Relaxed structures from a DFT study of Zn on Cu's site at the 1/2⟨110⟩ edge dislocation in Cu (Fm-3m)

They can include metastable forms and reference structures, such as a clean host or a free molecule. Learned potentials proposed many of the starting structures, and made any amorphous part.

The defect in the dipole's cell (Cu743Zn), relaxed in PBEsol with the first 506 atoms held:
744
Lattice="39.2928 0 0 0.0652 24.6673 2.1821 0 0 8.7284" pbc="T T T"
Cu 5.089 1.185 0.643
Cu 7.713 1.241 0.63
Cu 12.999 1.242 0.629
Cu 15.63 1.194 0.639
Cu 10.354 1.254 0.627
Cu 18.799 7.198 0.646
Cu 23.487 0.863 0.704
Cu 20.872 0.974 0.684
Cu 18.251 1.096 0.66
Cu 4.413 7.314 0.707
Cu 16.393 7.328 0.745
Cu 6.801 7.376 0.841
Cu 14.007 7.36 0.882
Cu 9.194 7.347 0.952
Cu 11.606 7.337 0.968
Cu 11.69 3.262 1.247
Cu 1.09 3.043 1.344
Cu 19.637 3.057 1.338
Cu 3.714 3.163 1.313
Cu 6.355 3.248 1.277
Cu 14.358 3.248 1.267
Cu 17.007 3.177 1.303
Cu 9.016 3.266 1.251
Cu 25.071 9.005 1.345
Cu 27.552 8.967 1.328
Cu 30.038 8.955 1.322
Cu 32.524 8.962 1.328
Cu 35.009 8.998 1.342
Cu 27.433 2.8 1.384
Cu 22.25 2.94 1.364
Cu 24.846 2.852 1.379
Cu 22.6 9.085 1.366
Cu 37.483 9.075 1.36
Cu 0.648 9.191 1.385
Cu 20.147 9.207 1.397
Cu 3.089 9.328 1.43
Cu 17.708 9.346 1.448
Cu 22.742 15.31 1.433
Cu 5.526 9.432 1.498
Cu 15.269 9.433 1.52
Cu 20.303 15.45 1.482
Cu 5.437 15.64 1.531
Cu 15.375 15.643 1.532
Cu 17.848 15.568 1.511
Cu 7.921 15.679 1.546
Cu 12.893 15.679 1.548
Cu 10.399 9.442 1.607
Cu 12.832 9.444 1.587
Cu 7.966 9.455 1.571
Cu 10.407 15.689 1.554
Cu 10.356 5.27 1.825
Cu 13.034 5.269 1.841
Cu 4.961 5.233 1.935
Cu 15.742 5.24 1.909
Cu 7.671 5.276 1.856
Cu 21.044 5.02 2.031
Cu 38.989 5.01 2.039
Cu 2.3 5.124 2.001
Cu 18.425 5.138 1.986
Cu 28.745 4.833 2.072
Cu 31.298 4.831 2.073
Cu 23.625 4.925 2.056
Cu 26.189 4.862 2.068
Cu 33.853 4.858 2.071
Cu 36.414 4.918 2.061
Cu 23.883 11.112 2.106
Cu 26.346 11.054 2.075
Cu 21.429 11.22 2.137
Cu 24.061 17.325 2.143
Cu 1.818 11.341 2.164
Cu 18.982 11.357 2.171
Cu 4.266 11.46 2.203
Cu 6.72 11.522 2.248
Cu 16.533 11.468 2.212
Cu 21.652 17.459 2.234
Cu 24.803 23.457 2.235
Cu 22.181 23.559 2.213
Cu 19.561 23.681 2.189
Cu 3.9 23.779 2.171
Cu 16.947 23.789 2.17
Cu 6.506 23.856 2.16
Cu 9.114 23.892 2.158
Cu 11.727 23.894 2.159
Cu 14.338 23.862 2.16
Cu 9.175 11.532 2.286
Cu 11.625 11.528 2.291
Cu 14.078 11.518 2.26
Cu 19.193 17.585 2.266
Cu 6.636 17.729 2.274
Cu 14.188 17.732 2.275
Cu 16.699 17.677 2.273
Cu 9.154 17.755 2.276
Cu 11.671 17.755 2.277
Cu 3.779 1.138 2.835
Cu 6.399 1.22 2.817
Cu 14.316 1.224 2.814
Cu 16.941 1.15 2.831
Cu 9.031 1.251 2.81
Cu 11.678 1.251 2.809
Cu 24.998 6.94 2.784
Cu 27.512 6.899 2.781
Cu 30.03 6.886 2.78
Cu 32.547 6.896 2.782
Cu 35.064 6.934 2.784
Cu 22.495 7.017 2.787
Cu 37.572 7.008 2.784
Cu 0.765 7.115 2.794
Cu 20.02 7.13 2.805
Cu 3.209 7.248 2.841
Cu 25.143 13.148 2.826
Cu 24.791 0.82 2.893
Cu 22.18 0.915 2.877
Cu 19.562 1.036 2.854
Cu 17.591 7.269 2.869
Cu 22.69 13.235 2.871
Cu 20.244 13.369 2.907
Cu 3.01 13.484 2.937
Cu 17.794 13.494 2.938
Cu 5.608 7.36 2.953
Cu 15.2 7.36 2.996
Cu 5.47 13.57 2.965
Cu 7.936 13.607 2.993
Cu 10.403 13.612 3.007
Cu 12.869 13.604 2.997
Cu 15.334 13.572 2.97
Cu 20.692 19.578 3.042
Cu 18.099 19.684 3.009
Cu 5.306 19.753 2.991
Cu 7.864 19.8 2.985
Cu 10.417 19.815 2.985
Cu 12.971 19.803 2.987
Cu 15.529 19.76 2.993
Cu 12.81 7.347 3.118
Cu 7.995 7.365 3.088
Cu 23.334 19.458 3.099
Cu 10.399 7.336 3.155
Cu 7.683 3.263 3.444
Cu 10.353 3.264 3.428
Cu 13.026 3.259 3.437
Cu 20.946 2.996 3.534
Cu 2.4 3.104 3.512
Cu 18.324 3.12 3.504
Cu 5.032 3.214 3.477
Cu 15.685 3.222 3.467
Cu 23.833 9.04 3.537
Cu 26.311 8.982 3.518
Cu 28.795 8.958 3.506
Cu 31.281 8.956 3.506
Cu 33.767 8.975 3.517
Cu 36.248 9.031 3.533
Cu 26.14 2.821 3.565
Cu 23.549 2.892 3.555
Cu 21.371 9.142 3.562
Cu 38.715 9.129 3.553
Cu 1.87 9.259 3.587
Cu 18.926 9.278 3.602
Cu 4.307 9.389 3.643
Cu 23.96 15.253 3.582
Cu 21.523 15.38 3.643
Cu 14.05 9.445 3.74
Cu 16.489 9.4 3.664
Cu 6.747 9.452 3.719
Cu 19.077 15.513 3.68
Cu 4.199 15.605 3.705
Cu 16.613 15.611 3.704
Cu 6.678 15.664 3.721
Cu 9.164 15.687 3.733
Cu 11.65 15.686 3.735
Cu 14.135 15.665 3.723
Cu 22.108 21.536 3.732
Cu 19.487 21.659 3.703
Cu 6.545 21.821 3.673
Cu 14.296 21.827 3.674
Cu 16.885 21.76 3.683
Cu 9.128 21.856 3.671
Cu 11.711 21.858 3.672
Cu 9.183 9.448 3.778
Cu 11.615 9.441 3.786
Cu 9.018 5.274 4.016
Cu 11.693 5.269 4.009
Cu 17.093 5.196 4.133
Cu 6.315 5.265 4.074
Cu 14.385 5.262 4.051
Cu 24.909 4.889 4.246
Cu 35.132 4.884 4.25
Cu 22.338 4.968 4.228
Cu 37.699 4.961 4.234
Cu 0.993 5.065 4.204
Cu 19.741 5.077 4.194
Cu 3.622 5.183 4.154
Cu 27.579 11.041 4.244
Cu 27.468 4.844 4.253
Cu 30.021 4.828 4.255
Cu 32.575 4.841 4.255
Cu 25.114 11.077 4.273
Cu 22.654 11.16 4.304
Cu 20.205 11.288 4.336
Cu 5.203 23.822 4.347
Cu 15.642 23.831 4.346
Cu 7.809 23.879 4.34
Cu 10.42 23.897 4.341
Cu 13.033 23.882 4.341
Cu 3.041 11.406 4.365
Cu 17.758 11.419 4.373
Cu 5.492 11.499 4.407
Cu 15.305 11.501 4.418
Cu 22.862 17.388 4.38
Cu 20.428 17.526 4.438
Cu 23.492 23.503 4.407
Cu 20.87 23.62 4.383
Cu 18.253 23.739 4.361
Cu 7.948 11.531 4.452
Cu 10.4 11.53 4.475
Cu 12.851 11.526 4.461
Cu 17.949 17.636 4.453
Cu 5.379 17.704 4.455
Cu 7.895 17.745 4.457
Cu 12.93 17.747 4.459
Cu 15.445 17.709 4.456
Cu 10.413 17.758 4.459
Cu 20.872 0.974 5.048
Cu 18.251 1.096 5.024
Cu 5.089 1.185 5.007
Cu 7.713 1.241 4.994
Cu 12.999 1.242 4.993
Cu 15.63 1.194 5.003
Cu 10.354 1.254 4.991
Cu 26.254 6.915 4.964
Cu 28.771 6.889 4.962
Cu 31.288 6.888 4.963
Cu 33.806 6.911 4.966
Cu 23.744 6.974 4.967
Cu 36.32 6.966 4.966
Cu 21.253 7.069 4.975
Cu 38.819 7.058 4.969
Cu 1.993 7.179 4.992
Cu 18.799 7.198 5.011
Cu 23.916 13.183 5.031
Cu 23.487 0.863 5.068
Cu 4.413 7.314 5.071
Cu 16.393 7.328 5.109
Cu 21.467 13.3 5.072
Cu 19.02 13.436 5.105
Cu 4.239 13.533 5.133
Cu 16.565 13.54 5.136
Cu 6.801 7.376 5.206
Cu 14.007 7.36 5.246
Cu 6.703 13.594 5.162
Cu 9.17 13.612 5.185
Cu 11.636 13.61 5.187
Cu 14.101 13.593 5.167
Cu 22.005 19.517 5.248
Cu 19.391 19.634 5.205
Cu 16.812 19.727 5.182
Cu 6.586 19.781 5.169
Cu 9.141 19.811 5.166
Cu 11.694 19.812 5.167
Cu 14.249 19.785 5.171
Cu 9.194 7.347 5.316
Cu 11.606 7.337 5.332
Cu 6.355 3.248 5.641
Cu 14.358 3.248 5.632
Cu 9.016 3.266 5.615
Cu 11.69 3.262 5.612
Cu 27.433 2.8 5.749
Cu 22.25 2.94 5.728
Cu 24.846 2.852 5.743
Cu 1.09 3.043 5.708
Cu 19.637 3.057 5.702
Cu 3.714 3.163 5.677
Cu 17.007 3.177 5.668
Cu 25.071 9.005 5.709
Cu 27.552 8.967 5.693
Cu 30.038 8.955 5.686
Cu 32.524 8.962 5.692
Cu 35.009 8.998 5.707
Cu 22.6 9.085 5.73
Cu 37.483 9.075 5.724
Cu 0.648 9.191 5.75
Cu 20.147 9.207 5.761
Cu 3.089 9.328 5.794
Cu 17.708 9.346 5.812
Cu 22.742 15.31 5.798
Cu 20.303 15.45 5.846
Cu 5.526 9.432 5.862
Cu 15.269 9.433 5.884
Cu 7.966 9.455 5.936
Cu 5.437 15.64 5.896
Cu 15.375 15.643 5.896
Cu 17.848 15.568 5.875
Cu 7.921 15.679 5.91
Cu 10.407 15.689 5.918
Cu 12.893 15.679 5.912
Cu 23.424 21.477 5.933
Cu 20.795 21.598 5.898
Cu 18.184 21.713 5.874
Cu 5.251 21.791 5.859
Cu 7.837 21.843 5.854
Cu 13.003 21.847 5.855
Cu 15.589 21.798 5.86
Cu 10.42 21.861 5.854
Cu 10.399 9.442 5.971
Cu 12.832 9.444 5.951
Cu 7.671 5.276 6.22
Cu 10.356 5.27 6.189
Cu 13.034 5.268 6.205
Cu 18.425 5.138 6.35
Cu 4.961 5.233 6.299
Cu 15.742 5.24 6.273
Cu 28.745 4.833 6.436
Cu 31.298 4.831 6.437
Cu 23.625 4.925 6.421
Cu 26.189 4.862 6.432
Cu 33.853 4.858 6.435
Cu 36.414 4.918 6.425
Cu 21.044 5.02 6.395
Cu 38.989 5.01 6.403
Cu 2.3 5.124 6.365
Cu 26.346 11.054 6.439
Cu 23.883 11.112 6.471
Cu 21.429 11.22 6.501
Cu 1.818 11.341 6.528
Cu 18.982 11.357 6.535
Cu 24.061 17.325 6.507
Cu 3.9 23.779 6.536
Cu 16.947 23.789 6.534
Cu 6.506 23.856 6.524
Cu 9.114 23.892 6.523
Cu 11.727 23.894 6.523
Cu 14.338 23.862 6.525
Cu 4.266 11.46 6.567
Cu 6.72 11.522 6.612
Cu 9.175 11.532 6.65
Cu 14.078 11.518 6.624
Cu 16.533 11.468 6.577
Cu 21.652 17.459 6.599
Cu 19.193 17.585 6.631
Cu 6.636 17.729 6.638
Cu 14.188 17.732 6.639
Cu 16.699 17.677 6.637
Cu 9.154 17.755 6.641
Cu 11.671 17.755 6.642
Cu 24.803 23.457 6.599
Cu 22.181 23.559 6.577
Cu 19.561 23.681 6.553
Cu 11.625 11.528 6.655
Cu 24.998 6.94 7.148
Cu 27.512 6.899 7.145
Cu 30.03 6.886 7.144
Cu 32.547 6.896 7.146
Cu 35.064 6.934 7.148
Cu 37.572 7.008 7.148
Cu 22.18 0.915 7.241
Cu 19.562 1.036 7.218
Cu 3.779 1.138 7.199
Cu 6.399 1.22 7.181
Cu 14.316 1.224 7.178
Cu 16.941 1.15 7.195
Cu 9.031 1.251 7.173
Cu 11.678 1.251 7.173
Cu 22.495 7.017 7.151
Cu 0.765 7.115 7.157
Cu 20.02 7.13 7.168
Cu 3.209 7.248 7.204
Cu 17.591 7.269 7.233
Cu 25.143 13.148 7.19
Cu 22.69 13.235 7.235
Cu 24.791 0.82 7.256
Cu 5.608 7.36 7.316
Cu 20.244 13.369 7.271
Cu 3.01 13.484 7.302
Cu 17.794 13.494 7.303
Cu 5.47 13.57 7.33
Cu 15.334 13.572 7.334
Cu 7.864 19.8 7.349
Cu 10.417 19.815 7.349
Cu 15.2 7.36 7.36
Cu 7.936 13.607 7.357
Cu 10.403 13.612 7.371
Cu 12.869 13.604 7.362
Cu 20.692 19.578 7.406
Cu 18.099 19.684 7.374
Cu 5.306 19.753 7.355
Cu 12.971 19.803 7.351
Cu 15.529 19.76 7.357
Cu 10.399 7.336 7.519
Cu 12.809 7.347 7.482
Cu 7.995 7.365 7.452
Cu 23.334 19.458 7.463
Cu 5.032 3.214 7.841
Cu 15.685 3.222 7.83
Cu 7.683 3.263 7.808
Cu 10.353 3.264 7.792
Cu 13.026 3.259 7.801
Cu 26.14 2.821 7.929
Cu 23.549 2.892 7.919
Cu 20.946 2.996 7.898
Cu 2.4 3.104 7.875
Cu 18.324 3.12 7.868
Cu 23.833 9.04 7.901
Cu 26.311 8.982 7.882
Cu 28.795 8.958 7.869
Cu 31.281 8.956 7.869
Cu 33.767 8.975 7.881
Cu 36.248 9.031 7.896
Cu 21.371 9.142 7.926
Cu 38.715 9.129 7.917
Cu 23.96 15.253 7.947
Cu 1.87 9.259 7.951
Cu 18.926 9.278 7.965
Cu 4.307 9.389 8.007
Cu 16.489 9.4 8.028
Cu 21.523 15.379 8.007
Cu 19.077 15.513 8.045
Cu 6.545 21.821 8.037
Cu 14.296 21.827 8.038
Cu 16.885 21.76 8.048
Cu 9.128 21.856 8.036
Cu 11.711 21.858 8.036
Cu 9.183 9.448 8.142
Cu 14.05 9.445 8.104
Cu 6.747 9.452 8.083
Cu 4.199 15.605 8.07
Cu 16.613 15.611 8.069
Cu 6.678 15.664 8.086
Cu 9.164 15.687 8.098
Cu 11.65 15.686 8.099
Cu 14.135 15.665 8.088
Cu 22.108 21.536 8.097
Cu 19.487 21.659 8.067
Cu 11.615 9.441 8.15
Cu 6.315 5.265 8.438
Cu 9.018 5.274 8.38
Cu 11.693 5.269 8.373
Cu 14.385 5.262 8.414
Cu 3.622 5.183 8.518
Cu 17.093 5.196 8.497
Cu 27.468 4.844 8.616
Cu 30.021 4.828 8.618
Cu 32.575 4.841 8.619
Cu 24.909 4.889 8.609
Cu 35.132 4.884 8.613
Cu 22.338 4.968 8.592
Cu 37.699 4.961 8.597
Cu 0.993 5.065 8.568
Cu 19.741 5.077 8.558
Cu 27.579 11.041 8.608
Cu 25.114 11.077 8.637
Cu 22.654 11.16 8.668
Cu 20.205 11.288 8.699
Cu 3.041 11.406 8.729
Cu 17.758 11.419 8.737
Cu 22.862 17.388 8.744
Cu 20.87 23.62 8.748
Cu 18.253 23.739 8.725
Cu 5.203 23.822 8.711
Cu 15.642 23.831 8.711
Cu 7.809 23.879 8.705
Cu 10.42 23.897 8.706
Cu 13.033 23.882 8.706
Cu 5.492 11.499 8.771
Cu 7.948 11.531 8.816
Cu 10.4 11.53 8.839
Cu 12.851 11.526 8.825
Cu 15.305 11.501 8.782
Cu 20.428 17.526 8.803
Cu 17.949 17.636 8.818
Cu 5.379 17.704 8.82
Cu 7.895 17.745 8.822
Cu 12.93 17.747 8.823
Cu 15.445 17.709 8.821
Cu 10.413 17.758 8.824
Cu 23.492 23.503 8.771
Cu 26.254 6.915 9.328
Cu 28.771 6.889 9.326
Cu 31.288 6.888 9.327
Cu 33.806 6.911 9.329
Cu 23.744 6.974 9.331
Cu 36.32 6.966 9.33
Cu 21.253 7.069 9.338
Cu 38.819 7.058 9.332
Cu 1.993 7.179 9.356
Cu 23.916 13.183 9.396
Cu 21.467 13.3 9.436
Cu 19.02 13.436 9.47
Cu 4.239 13.533 9.498
Cu 16.565 13.54 9.501
Cu 6.703 13.594 9.527
Cu 9.17 13.612 9.549
Cu 14.101 13.593 9.532
Cu 16.812 19.727 9.546
Cu 6.586 19.781 9.534
Cu 9.141 19.811 9.531
Cu 11.694 19.812 9.532
Cu 14.249 19.785 9.536
Cu 11.636 13.61 9.552
Cu 22.005 19.517 9.613
Cu 19.391 19.634 9.57
Cu 18.184 21.713 10.239
Cu 5.251 21.791 10.224
Cu 7.837 21.843 10.218
Cu 13.003 21.847 10.22
Cu 15.589 21.798 10.224
Cu 10.42 21.861 10.219
Cu 23.424 21.477 10.297
Cu 20.795 21.598 10.263
Cu 26.095 0.787 0.715
Cu 28.706 0.752 0.716
Cu 31.319 0.751 0.715
Cu 33.927 0.784 0.714
Cu 36.533 0.857 0.704
Cu 39.145 0.963 0.686
Cu 2.47 1.083 0.664
Cu 30.016 2.783 1.385
Cu 32.599 2.798 1.386
Cu 35.184 2.847 1.381
Cu 37.776 2.932 1.367
Cu 25.18 15.216 1.362
Cu 34.923 15.201 1.369
Cu 37.363 15.301 1.438
Cu 0.508 15.44 1.485
Cu 2.964 15.559 1.513
Cu 28.845 17.305 1.912
Cu 31.256 17.298 1.915
Cu 26.447 17.282 2.006
Cu 33.652 17.255 2.012
Cu 28.811 11.034 2.053
Cu 31.277 11.031 2.053
Cu 33.744 11.045 2.075
Cu 36.209 11.101 2.103
Cu 38.665 11.207 2.131
Cu 36.044 17.312 2.155
Cu 38.458 17.452 2.241
Cu 27.43 23.406 2.247
Cu 30.075 23.391 2.247
Cu 32.718 23.401 2.243
Cu 35.343 23.453 2.231
Cu 37.963 23.551 2.211
Cu 1.289 23.67 2.191
Cu 1.628 17.575 2.269
Cu 4.124 17.67 2.273
Cu 27.597 13.119 2.781
Cu 30.048 13.114 2.763
Cu 32.5 13.11 2.783
Cu 34.956 13.135 2.828
Cu 30.011 0.749 2.899
Cu 27.399 0.766 2.898
Cu 32.624 0.763 2.897
Cu 35.23 0.815 2.892
Cu 37.839 0.908 2.878
Cu 1.161 1.024 2.858
Cu 37.408 13.225 2.87
Cu 0.561 13.357 2.906
Cu 0.156 19.568 3.037
Cu 2.74 19.674 3.007
Cu 36.829 19.45 3.085
Cu 26.035 19.384 3.181
Cu 28.724 19.375 3.228
Cu 31.382 19.371 3.227
Zn 34.103 19.377 3.173
Cu 39.077 2.985 3.539
Cu 26.4 15.2 3.506
Cu 28.835 15.202 3.455
Cu 31.266 15.196 3.457
Cu 33.702 15.184 3.513
Cu 28.724 2.788 3.567
Cu 31.308 2.787 3.568
Cu 33.891 2.818 3.566
Cu 36.479 2.885 3.557
Cu 36.144 15.241 3.589
Cu 38.58 15.371 3.647
Cu 1.734 15.504 3.684
Cu 38.038 21.531 3.73
Cu 1.359 21.649 3.703
Cu 3.957 21.751 3.684
Cu 24.744 21.429 3.77
Cu 27.398 21.387 3.801
Cu 30.066 21.385 3.812
Cu 32.729 21.39 3.8
Cu 35.41 21.432 3.765
Cu 27.643 17.293 4.13
Cu 30.051 17.307 4.084
Cu 32.457 17.279 4.141
Cu 30.044 11.032 4.232
Cu 32.511 11.035 4.244
Cu 34.977 11.067 4.271
Cu 37.438 11.149 4.299
Cu 0.596 11.273 4.329
Cu 25.255 17.288 4.258
Cu 34.852 17.264 4.276
Cu 37.246 17.382 4.391
Cu 0.391 17.517 4.443
Cu 26.114 23.426 4.425
Cu 28.749 23.397 4.431
Cu 31.393 23.398 4.43
Cu 34.032 23.421 4.42
Cu 36.657 23.501 4.405
Cu 39.274 23.611 4.383
Cu 2.596 23.728 4.363
Cu 2.873 17.627 4.454
Cu 28.823 13.116 4.95
Cu 2.47 1.083 5.029
Cu 26.371 13.128 4.984
Cu 31.274 13.112 4.951
Cu 33.728 13.117 4.987
Cu 36.183 13.173 5.032
Cu 26.095 0.788 5.079
Cu 28.705 0.753 5.081
Cu 31.319 0.75 5.08
Cu 33.928 0.782 5.077
Cu 36.533 0.856 5.068
Cu 39.145 0.964 5.051
Cu 38.631 13.289 5.071
Cu 1.785 13.424 5.105
Cu 38.137 19.509 5.241
Cu 1.449 19.624 5.203
Cu 4.024 19.718 5.18
Cu 24.68 19.411 5.322
Cu 35.475 19.402 5.321
Cu 27.388 19.376 5.394
Cu 30.062 19.375 5.415
Cu 32.73 19.369 5.406
Cu 30.051 15.202 5.631
Cu 30.016 2.783 5.75
Cu 32.599 2.797 5.75
Cu 35.184 2.846 5.745
Cu 37.776 2.931 5.731
Cu 25.18 15.216 5.726
Cu 27.618 15.199 5.657
Cu 32.484 15.189 5.662
Cu 34.923 15.202 5.736
Cu 37.361 15.302 5.803
Cu 0.508 15.44 5.85
Cu 2.964 15.559 5.877
Cu 36.723 21.473 5.928
Cu 0.054 21.59 5.897
Cu 2.659 21.704 5.874
Cu 26.069 21.399 5.969
Cu 28.731 21.384 5.991
Cu 31.401 21.383 5.99
Cu 34.073 21.391 5.96
Cu 28.845 17.305 6.276
Cu 31.257 17.3 6.281
Cu 28.811 11.034 6.417
Cu 31.277 11.031 6.417
Cu 33.744 11.046 6.439
Cu 26.447 17.282 6.37
Cu 33.655 17.268 6.383
Cu 36.209 11.102 6.467
Cu 38.664 11.208 6.495
Cu 36.043 17.316 6.522
Cu 38.458 17.452 6.606
Cu 1.628 17.575 6.633
Cu 4.124 17.67 6.637
Cu 27.429 23.406 6.611
Cu 30.072 23.393 6.613
Cu 32.717 23.4 6.606
Cu 35.344 23.451 6.593
Cu 37.965 23.552 6.577
Cu 1.289 23.671 6.555
Cu 27.597 13.119 7.145
Cu 30.048 13.113 7.127
Cu 32.5 13.111 7.148
Cu 37.837 0.906 7.242
Cu 1.16 1.023 7.222
Cu 34.956 13.137 7.193
Cu 37.408 13.225 7.235
Cu 30.013 0.747 7.261
Cu 27.4 0.765 7.263
Cu 32.625 0.761 7.262
Cu 35.23 0.814 7.256
Cu 0.561 13.358 7.271
Cu 0.152 19.568 7.401
Cu 2.739 19.674 7.371
Cu 26.036 19.384 7.545
Cu 34.106 19.375 7.537
Cu 36.817 19.451 7.451
Cu 28.729 19.375 7.592
Cu 31.395 19.37 7.593
Cu 28.834 15.202 7.819
Cu 31.265 15.195 7.821
Cu 28.725 2.787 7.931
Cu 31.308 2.786 7.932
Cu 33.891 2.818 7.93
Cu 36.478 2.885 7.921
Cu 39.077 2.985 7.902
Cu 26.4 15.2 7.87
Cu 33.702 15.188 7.878
Cu 36.143 15.243 7.953
Cu 38.58 15.372 8.011
Cu 1.734 15.503 8.048
Cu 3.957 21.751 8.048
Cu 24.744 21.429 8.134
Cu 35.4 21.422 8.121
Cu 38.036 21.529 8.093
Cu 1.358 21.649 8.067
Cu 27.399 21.387 8.165
Cu 30.068 21.382 8.175
Cu 32.742 21.379 8.155
Cu 30.051 17.307 8.447
Cu 27.643 17.294 8.495
Cu 32.457 17.279 8.5
Cu 30.044 11.031 8.596
Cu 32.511 11.035 8.608
Cu 34.977 11.067 8.635
Cu 25.255 17.288 8.622
Cu 34.846 17.274 8.634
Cu 37.438 11.149 8.663
Cu 0.596 11.273 8.693
Cu 39.272 23.61 8.748
Cu 2.595 23.727 8.727
Cu 37.243 17.383 8.755
Cu 0.391 17.516 8.806
Cu 2.873 17.627 8.818
Cu 26.114 23.425 8.789
Cu 28.751 23.395 8.795
Cu 31.399 23.392 8.791
Cu 34.032 23.42 8.782
Cu 36.653 23.496 8.767
Cu 26.37 13.128 9.348
Cu 28.823 13.115 9.314
Cu 31.273 13.11 9.315
Cu 33.727 13.117 9.351
Cu 36.183 13.173 9.396
Cu 38.632 13.288 9.435
Cu 1.784 13.424 9.469
Cu 4.024 19.718 9.544
Cu 38.139 19.509 9.604
Cu 1.449 19.624 9.566
Cu 24.679 19.411 9.686
Cu 32.74 19.366 9.741
Cu 35.484 19.401 9.658
Cu 27.387 19.376 9.757
Cu 30.061 19.374 9.778
Cu 27.618 15.199 10.021
Cu 30.049 15.201 9.995
Cu 32.481 15.184 10.025
Cu 2.66 21.703 10.238
Cu 26.068 21.399 10.333
Cu 31.406 21.379 10.349
Cu 34.075 21.397 10.315
Cu 36.722 21.472 10.289
Cu 39.346 21.59 10.261
Cu 28.733 21.383 10.355
